Relaxed surfaces of AlV3Mn4 (Im-3m)

Miller indices refer to the conventional cell with roughly a = 6.0 Å. A slab's termination, or an adsorbate's site, needn't be the most stable one. Unless it was free, the lattice is the bulk crystal's, which may come from another functional.

A (110) slab (3 Al, 12 Mn and 9 V atoms, net moment 14.5 μB), relaxed in r2SCAN with the first 8 atoms held:
24
Lattice="5.1984 0 0 -1.7328 4.9011 0 0 0 25.1712" pbc="T T F"
Al 0 0 11.524
Mn 2.599 0 11.524
Mn -0.866 2.451 11.524
V 1.733 2.451 11.524
Mn 0.866 1.225 13.647
V 3.466 1.225 13.647
V 0 3.676 13.647
Mn 2.599 3.676 13.647
V 0 0 7.218
Mn 2.599 0 7.337
Mn -0.866 2.451 7.337
Al 1.733 2.451 7.277
Mn 0.854 1.208 9.408
V 3.464 1.227 9.403
V 0.002 3.674 9.403
Mn 2.611 3.693 9.408
V 0 0 15.755
Mn 2.599 0 15.783
Mn -0.866 2.451 15.783
Al 1.733 2.451 15.756
Mn 0.819 1.158 17.84
Mn 2.647 3.743 17.84
V 3.407 1.267 17.893
V 0.059 3.634 17.893

A (100) slab (4 Al, 16 Mn and 12 V atoms, net moment 18.2 μB), relaxed in r2SCAN with the first 16 atoms held:
32
Lattice="6.0026 0 0 0 6.0026 0 0 0 25.0645" pbc="T T F"
V 0 0 10.281
V 3.001 0 10.281
V 0 3.001 10.281
Al 3.001 3.001 10.281
Mn 1.501 1.501 11.782
Mn 4.502 1.501 11.782
Mn 1.501 4.502 11.782
Mn 4.502 4.502 11.782
Al 0 0 13.283
V 3.001 0 13.283
V 0 3.001 13.283
V 3.001 3.001 13.283
Mn 1.501 1.501 14.783
Mn 4.502 1.501 14.783
Mn 1.501 4.502 14.783
Mn 4.502 4.502 14.783
Al 0 0 7.25
V 3.001 0 7.296
V 0 3.001 7.296
V 3.001 3.001 7.418
Mn 1.501 1.501 8.76
Mn 4.501 1.501 8.76
Mn 1.501 4.501 8.76
Mn 4.501 4.501 8.76
V 0 0 16.274
V 3.001 0 16.319
V 0 3.001 16.319
Al 3.001 3.001 16.301
Mn 1.478 1.478 17.831
Mn 4.525 1.478 17.831
Mn 1.478 4.525 17.831
Mn 4.525 4.525 17.831

A (211) slab (5 Al, 20 Mn and 15 V atoms, net moment 24.6 μB), relaxed in r2SCAN with the first 16 atoms held:
40
Lattice="5.1984 0 0 0 8.4889 0 0 0 25.5874" pbc="T T F"
Al 1.733 0 10.956
Mn 4.332 0 10.956
V 1.733 4.244 10.956
Mn 4.332 4.244 10.956
V 0 2.122 12.181
Mn 2.599 2.122 12.181
V 0 6.367 12.181
Mn 2.599 6.367 12.181
Mn 0.866 0 13.406
V 3.466 0 13.406
Mn 0.866 4.244 13.406
Al 3.466 4.244 13.406
V 1.733 2.122 14.632
Mn 4.332 2.122 14.632
V 1.733 6.367 14.632
Mn 4.332 6.367 14.632
Mn 4.155 2.02 7.344
V 1.621 2.297 7.323
V 1.621 6.192 7.323
Mn 4.155 6.468 7.344
Mn 2.582 0 8.441
V 0.019 0 8.512
Al 5.143 4.244 8.467
Mn 2.53 4.244 8.611
Mn 0.868 2.124 9.711
V 3.452 2.119 9.737
Mn 0.868 6.365 9.711
V 3.452 6.37 9.737
Al 5.181 0 15.827
Mn 2.631 4.244 15.825
Mn 2.582 0 15.9
V 0.017 4.244 15.855
Mn 0.872 2.124 17.046
Mn 0.872 6.365 17.046
V 3.48 2.126 17.132
V 3.48 6.363 17.132
V 1.674 0 18.277
Mn 4.32 0 18.3
Al 1.877 4.244 18.265
Mn 4.469 4.244 18.306

A (310) slab (6 Al, 24 Mn and 18 V atoms, net moment 28 μB), relaxed in r2SCAN with the first 20 atoms held:
48
Lattice="6.0026 0 0 -3.0013 9.4909 0 0 0 25.9491" pbc="T T F"
V 0 1.898 11.076
Al 3.001 1.898 11.076
Mn -1.501 6.644 11.076
Mn 1.501 6.644 11.076
Mn 1.501 0 12.025
Mn 4.502 0 12.025
V 0 4.745 12.025
V 3.001 4.745 12.025
Mn 1.501 2.847 12.975
Mn 4.502 2.847 12.975
V 0 7.593 12.975
Al 3.001 7.593 12.975
V 0 0.949 13.924
V 3.001 0.949 13.924
Mn -1.501 5.695 13.924
Mn 1.501 5.695 13.924
Al 0 3.796 14.873
V 3.001 3.796 14.873
Mn -1.501 8.542 14.873
Mn 1.501 8.542 14.873
V 3.001 0.04 7.252
Al 0 0.144 7.251
V 0 2.816 8.245
Mn -1.51 7.686 8.267
Mn 1.51 7.686 8.267
V 3.001 2.871 8.391
V 3.001 5.688 9.107
Mn 1.508 0.988 9.171
Mn 4.495 0.988 9.171
Al 0 5.662 9.154
Mn 1.489 3.786 10.134
Mn 4.513 3.786 10.134
V 0 8.554 10.129
V 3.001 8.551 10.15
Mn 1.506 1.898 15.842
Mn 4.497 1.898 15.842
V 0 6.628 15.843
V 3.001 6.647 15.783
Mn 1.557 4.756 16.781
Mn 4.446 4.756 16.781
Al 0 9.455 16.787
V 3.001 9.456 16.79
V 3.001 2.723 17.728
V 0 2.84 17.699
Mn -1.529 7.508 17.739
Mn 1.529 7.508 17.739
Mn 1.436 0.879 18.701
Mn 4.567 0.879 18.701
